Relaxed structures from a DFT study of CH2CH(CH2)O adsorbed on Mo(321)

They can include metastable forms and reference structures, such as a clean host or a free molecule. Learned potentials proposed many of the starting structures, and made any amorphous part.

A slab (C3H5Mo66O), relaxed in rev-vdW-DF2 with the first 30 atoms held:
75
Lattice="9.9571 0 0 -1.9914 11.1768 0 0 0 25" pbc="T T F"
Mo 0 0 6
Mo 7.966 1.863 6
Mo 5.974 3.726 6
Mo 3.983 5.588 6
Mo 1.991 7.451 6
Mo 0 9.314 6
Mo 2.987 0.532 6.841
Mo 0.996 2.395 6.841
Mo 8.961 4.258 6.841
Mo 6.97 6.121 6.841
Mo 4.978 7.983 6.841
Mo 2.987 9.846 6.841
Mo 5.974 1.065 7.683
Mo 3.983 2.927 7.683
Mo 1.991 4.79 7.683
Mo 0 6.653 7.683
Mo 7.966 8.516 7.683
Mo 5.974 10.379 7.683
Mo 8.961 1.597 8.525
Mo 6.97 3.46 8.525
Mo 4.978 5.322 8.525
Mo 2.987 7.185 8.525
Mo 0.996 9.048 8.525
Mo -0.996 10.911 8.525
Mo 3.983 0.266 9.366
Mo 1.991 2.129 9.366
Mo 0 3.992 9.366
Mo 7.966 5.854 9.366
Mo 5.974 7.717 9.366
Mo 3.983 9.58 9.366
Mo 6.989 0.793 10.208
Mo 4.994 2.659 10.215
Mo 3.008 4.523 10.219
Mo 1.014 6.386 10.214
Mo -0.976 8.249 10.225
Mo 6.993 10.107 10.224
Mo 0.048 1.305 11.065
Mo 8.009 3.17 11.067
Mo 6.01 5.036 11.066
Mo 4.016 6.902 11.069
Mo 2.03 8.764 11.075
Mo 0.028 10.626 11.057
Mo 4.987 0.007 11.873
Mo 3.015 1.852 11.891
Mo 1.036 3.71 11.904
Mo -0.963 5.565 11.902
Mo 6.995 7.442 11.916
Mo 5.014 9.301 11.907
Mo -0.001 7.962 12.746
Mo 8.018 0.519 12.767
Mo 5.974 2.384 12.758
Mo 4 4.226 12.778
Mo 2.001 6.122 12.776
Mo 7.988 9.83 12.791
Mo 1.022 1.095 13.477
Mo 8.931 2.966 13.483
Mo 6.929 4.806 13.476
Mo 4.936 6.7 13.479
Mo 2.934 8.557 13.51
Mo 0.998 10.409 13.506
Mo 1.998 3.423 14.227
Mo -0.04 5.295 14.217
Mo 7.931 7.15 14.212
Mo 4.096 10.963 14.229
Mo 4.006 1.591 14.341
Mo 5.875 9.053 14.296
C 2.064 9.434 15.5
H 1.005 9.744 15.71
O 4.949 0.526 15.858
H 2.097 8.38 15.85
C 4.496 9.857 16.175
C 3.011 10.298 16.342
H 4.571 8.774 16.404
H 5.129 10.427 16.874
H 2.712 10.346 17.407

A slab (C3H5Mo66O), relaxed in rev-vdW-DF2 with the first 30 atoms held:
75
Lattice="9.9571 0 0 -1.9914 11.1768 0 0 0 25" pbc="T T F"
Mo 0 0 6
Mo 7.966 1.863 6
Mo 5.974 3.726 6
Mo 3.983 5.588 6
Mo 1.991 7.451 6
Mo 0 9.314 6
Mo 2.987 0.532 6.841
Mo 0.996 2.395 6.841
Mo 8.961 4.258 6.841
Mo 6.97 6.121 6.841
Mo 4.978 7.983 6.841
Mo 2.987 9.846 6.841
Mo 5.974 1.065 7.683
Mo 3.983 2.927 7.683
Mo 1.991 4.79 7.683
Mo 0 6.653 7.683
Mo 7.966 8.516 7.683
Mo 5.974 10.379 7.683
Mo 8.961 1.597 8.525
Mo 6.97 3.46 8.525
Mo 4.978 5.322 8.525
Mo 2.987 7.185 8.525
Mo 0.996 9.048 8.525
Mo -0.996 10.911 8.525
Mo 3.983 0.266 9.366
Mo 1.991 2.129 9.366
Mo 0 3.992 9.366
Mo 7.966 5.854 9.366
Mo 5.974 7.717 9.366
Mo 3.983 9.58 9.366
Mo 6.997 0.791 10.21
Mo 4.995 2.648 10.208
Mo 3.006 4.521 10.215
Mo 1.017 6.383 10.213
Mo -0.976 8.246 10.225
Mo 6.991 10.101 10.223
Mo 0.051 1.304 11.069
Mo 8.009 3.176 11.065
Mo 6.014 5.038 11.058
Mo 4.01 6.908 11.081
Mo 2.033 8.749 11.084
Mo 0.026 10.627 11.051
Mo 3.022 1.846 11.897
Mo 1.043 3.704 11.9
Mo -0.953 5.561 11.906
Mo 7.005 7.431 11.903
Mo 5.02 9.288 11.921
Mo 3.008 11.142 11.896
Mo 0.007 7.968 12.735
Mo 8.027 0.523 12.758
Mo 6.002 2.401 12.751
Mo 4.001 4.229 12.765
Mo 2.016 6.138 12.784
Mo 7.987 9.828 12.791
Mo 1.01 1.102 13.491
Mo 8.938 2.949 13.48
Mo 6.946 4.795 13.485
Mo 4.963 6.627 13.463
Mo 1.005 10.414 13.503
Mo 2.851 8.537 13.671
Mo 1.992 3.433 14.219
Mo -0.025 5.285 14.217
Mo 7.916 7.169 14.202
Mo 3.986 11.037 14.186
Mo 4.049 1.612 14.304
Mo 5.917 8.969 14.252
O 4.058 9.305 15.414
C 1.681 9.217 15.522
H 0.756 9.845 15.649
H 1.395 8.221 15.894
C 4.884 0.175 16.149
C 2.86 9.827 16.247
H 3.871 0.565 16.411
H 5.603 0.629 16.851
H 3.055 9.432 17.26

A slab (C3H5Mo66O), relaxed in rev-vdW-DF2 with the first 30 atoms held:
75
Lattice="9.9571 0 0 -1.9914 11.1768 0 0 0 25" pbc="T T F"
Mo 0 0 6
Mo 7.966 1.863 6
Mo 5.974 3.726 6
Mo 3.983 5.588 6
Mo 1.991 7.451 6
Mo 0 9.314 6
Mo 2.987 0.532 6.841
Mo 0.996 2.395 6.841
Mo 8.961 4.258 6.841
Mo 6.97 6.121 6.841
Mo 4.978 7.983 6.841
Mo 2.987 9.846 6.841
Mo 5.974 1.065 7.683
Mo 3.983 2.927 7.683
Mo 1.991 4.79 7.683
Mo 0 6.653 7.683
Mo 7.966 8.516 7.683
Mo 5.974 10.379 7.683
Mo 8.961 1.597 8.525
Mo 6.97 3.46 8.525
Mo 4.978 5.322 8.525
Mo 2.987 7.185 8.525
Mo 0.996 9.048 8.525
Mo -0.996 10.911 8.525
Mo 3.983 0.266 9.366
Mo 1.991 2.129 9.366
Mo 0 3.992 9.366
Mo 7.966 5.854 9.366
Mo 5.974 7.717 9.366
Mo 3.983 9.58 9.366
Mo 6.99 0.8 10.226
Mo 5 2.655 10.224
Mo 3.009 4.514 10.212
Mo 1.01 6.378 10.214
Mo -0.975 8.244 10.213
Mo 6.989 10.111 10.211
Mo 0.034 1.315 11.083
Mo 7.992 3.175 11.061
Mo 6.022 5.029 11.068
Mo 4.027 6.897 11.066
Mo 2.029 8.762 11.061
Mo 0.039 10.628 11.056
Mo 3.012 1.854 11.924
Mo 1.001 3.718 11.9
Mo -0.969 5.571 11.896
Mo 7.009 7.431 11.903
Mo 5.013 9.293 11.9
Mo 3.015 11.166 11.913
Mo 7.961 0.522 12.747
Mo 5.994 2.384 12.791
Mo 4.024 4.256 12.78
Mo 2.014 6.125 12.756
Mo 0.02 7.965 12.764
Mo 7.984 9.854 12.759
Mo 0.959 1.03 13.505
Mo 8.94 2.954 13.549
Mo 6.997 4.81 13.482
Mo 4.951 6.693 13.485
Mo 2.956 8.534 13.478
Mo 0.96 10.416 13.476
Mo 2.059 3.561 14.23
Mo 7.958 7.178 14.223
Mo 5.945 9.025 14.215
Mo 3.951 10.884 14.211
Mo 3.881 1.595 14.29
Mo 0.039 5.384 14.296
O 0.151 2.009 15.187
C 2.453 2.269 16.088
C 0.804 4.163 16.11
C 0.949 2.638 16.246
H 2.569 1.172 16.251
H -0.271 4.421 16.309
H 1.419 4.706 16.846
H 3.024 2.804 16.865
H 0.533 2.25 17.197

A slab (C3H5Mo66O), relaxed in rev-vdW-DF2 with the first 30 atoms held:
75
Lattice="9.9571 0 0 -1.9914 11.1768 0 0 0 25" pbc="T T F"
Mo 0 0 6
Mo 7.966 1.863 6
Mo 5.974 3.726 6
Mo 3.983 5.588 6
Mo 1.991 7.451 6
Mo 0 9.314 6
Mo 2.987 0.532 6.841
Mo 0.996 2.395 6.841
Mo 8.961 4.258 6.841
Mo 6.97 6.121 6.841
Mo 4.978 7.983 6.841
Mo 2.987 9.846 6.841
Mo 5.974 1.065 7.683
Mo 3.983 2.927 7.683
Mo 1.991 4.79 7.683
Mo 0 6.653 7.683
Mo 7.966 8.516 7.683
Mo 5.974 10.379 7.683
Mo 8.961 1.597 8.525
Mo 6.97 3.46 8.525
Mo 4.978 5.322 8.525
Mo 2.987 7.185 8.525
Mo 0.996 9.048 8.525
Mo -0.996 10.911 8.525
Mo 3.983 0.266 9.366
Mo 1.991 2.129 9.366
Mo 0 3.992 9.366
Mo 7.966 5.854 9.366
Mo 5.974 7.717 9.366
Mo 3.983 9.58 9.366
Mo 6.984 0.803 10.227
Mo 4.993 2.652 10.239
Mo 3.006 4.508 10.197
Mo 1.018 6.381 10.212
Mo -0.979 8.247 10.208
Mo 6.985 10.112 10.213
Mo 0.043 1.309 11.071
Mo 7.995 3.172 11.083
Mo 6.018 5.028 11.08
Mo 4.027 6.89 11.057
Mo 2.028 8.765 11.054
Mo 0.036 10.625 11.069
Mo 3.018 1.848 11.928
Mo 1.02 3.722 11.88
Mo -0.954 5.581 11.893
Mo 7.012 7.429 11.902
Mo 5.022 9.287 11.9
Mo 3.034 11.145 11.889
Mo 1.976 6.107 12.72
Mo 7.982 0.525 12.787
Mo 3.984 4.293 12.772
Mo 0.013 7.969 12.766
Mo 7.984 9.838 12.758
Mo 5.999 2.409 12.905
Mo 0.989 1.093 13.479
Mo 9.025 2.929 13.462
Mo 6.981 4.819 13.515
Mo 4.919 6.678 13.521
Mo 2.939 8.554 13.47
Mo 0.957 10.38 13.495
Mo 0.015 5.304 14.22
Mo 7.949 7.182 14.22
Mo 5.965 9.009 14.211
Mo 3.941 10.831 14.233
Mo 4.002 1.47 14.264
Mo 2.005 3.54 14.31
C 4.003 5.024 15.003
C 5.917 3.36 15.134
H 6.646 4.205 15.429
H 2.977 5.23 15.426
H 4.523 5.969 15.399
H 6.36 2.55 15.739
O 3.539 2.82 15.724
C 4.59 3.836 15.764
H 4.742 4.066 16.839

A slab (C3H5Mo66O), relaxed in rev-vdW-DF2 with the first 30 atoms held:
75
Lattice="9.9571 0 0 -1.9914 11.1768 0 0 0 25" pbc="T T F"
Mo 0 0 6
Mo 7.966 1.863 6
Mo 5.974 3.726 6
Mo 3.983 5.588 6
Mo 1.991 7.451 6
Mo 0 9.314 6
Mo 2.987 0.532 6.841
Mo 0.996 2.395 6.841
Mo 8.961 4.258 6.841
Mo 6.97 6.121 6.841
Mo 4.978 7.983 6.841
Mo 2.987 9.846 6.841
Mo 5.974 1.065 7.683
Mo 3.983 2.927 7.683
Mo 1.991 4.79 7.683
Mo 0 6.653 7.683
Mo 7.966 8.516 7.683
Mo 5.974 10.379 7.683
Mo 8.961 1.597 8.525
Mo 6.97 3.46 8.525
Mo 4.978 5.322 8.525
Mo 2.987 7.185 8.525
Mo 0.996 9.048 8.525
Mo -0.996 10.911 8.525
Mo 3.983 0.266 9.366
Mo 1.991 2.129 9.366
Mo 0 3.992 9.366
Mo 7.966 5.854 9.366
Mo 5.974 7.717 9.366
Mo 3.983 9.58 9.366
Mo 6.989 0.796 10.215
Mo 4.995 2.658 10.213
Mo 3.005 4.524 10.228
Mo 1.019 6.379 10.226
Mo -0.97 8.243 10.209
Mo 6.984 10.11 10.209
Mo 0.036 1.311 11.062
Mo 8.002 3.177 11.059
Mo 6.008 5.034 11.067
Mo 4.011 6.895 11.071
Mo 2.04 8.752 11.07
Mo 0.044 10.623 11.065
Mo 3.018 1.842 11.906
Mo 1.02 3.72 11.914
Mo -0.968 5.582 11.919
Mo 6.975 7.454 11.87
Mo 5.007 9.307 11.889
Mo 3.026 11.157 11.901
Mo 7.983 0.503 12.767
Mo 5.984 2.396 12.764
Mo 3.979 4.245 12.757
Mo 2.004 6.104 12.801
Mo 0.039 7.972 12.753
Mo 7.991 9.84 12.759
Mo 0.962 1.087 13.478
Mo 8.924 2.977 13.48
Mo 6.919 4.797 13.492
Mo 5.011 6.683 13.512
Mo 3.01 8.546 13.484
Mo 0.973 10.403 13.477
Mo 3.953 1.558 14.219
Mo 1.945 3.428 14.214
Mo 7.975 7.311 14.225
Mo 3.976 10.892 14.222
Mo -0.128 5.276 14.332
Mo 6.046 9.068 14.318
C 6.285 5.551 15.546
H 6.279 4.479 15.841
H 5.262 5.915 15.812
O 8.7 6.188 15.858
C 6.996 7.874 16.197
C 7.301 6.365 16.367
H 5.935 8.051 16.484
H 7.646 8.496 16.831
H 7.347 6.05 17.426
